Relaxed crystal structures

LiBaSeF (P4/nmm), relaxed in r2SCAN+rVV10:
{"group": "P4/nmm", "origin": 2, "cell": {"a": 4.28, "c": 9.256}, "sites": [["Ba", "2c", 0.25, 0.25, 0.1643], ["Li", "2b", 0.75, 0.25, 0.5], ["Se", "2c", 0.25, 0.25, 0.6571], ["F", "2a", 0.75, 0.25, 0]]}

Ba2BeSe2F2 (Ibam), relaxed in r2SCAN+rVV10:
{"group": "Ibam", "cell": {"a": 16.41, "b": 6.229, "c": 6.034}, "sites": [["Ba", "8j", 0.1588, 0.7402, 0], ["Be", "4a", 0, 0, 0.25], ["Se", "8j", 0.0655, 0.2128, 0], ["F", "8f", 0.2499, 0, 0.25]]}

Ba2SeF2 (P-3m1), relaxed in r2SCAN+rVV10:
{"group": "P-3m1", "cell": {"a": 4.474, "c": 7.473}, "sites": [["Ba", "2d", "1/3", "2/3", 0.2645], ["F", "2d", "1/3", "2/3", 0.6181], ["Se", "1a", 0, 0, 0]]}

LiRaSeF (P4/nmm), relaxed in r2SCAN+rVV10:
{"group": "P4/nmm", "origin": 2, "cell": {"a": 4.375, "c": 9.424}, "sites": [["Ra", "2c", 0.25, 0.25, 0.1689], ["Li", "2b", 0.75, 0.25, 0.5], ["Se", "2c", 0.25, 0.25, 0.6501], ["F", "2a", 0.75, 0.25, 0]]}

LiRaSeF (R-3m), relaxed in r2SCAN+rVV10:
{"group": "R-3m", "cell": {"a": 4.485, "c": 33.828}, "sites": [["Ra", "6c", 0, 0, 0.3882], ["F", "6c", 0, 0, 0.3066], ["Se", "6c", 0, 0, 0.1165], ["Li", "6c", 0, 0, 0.1919]]}
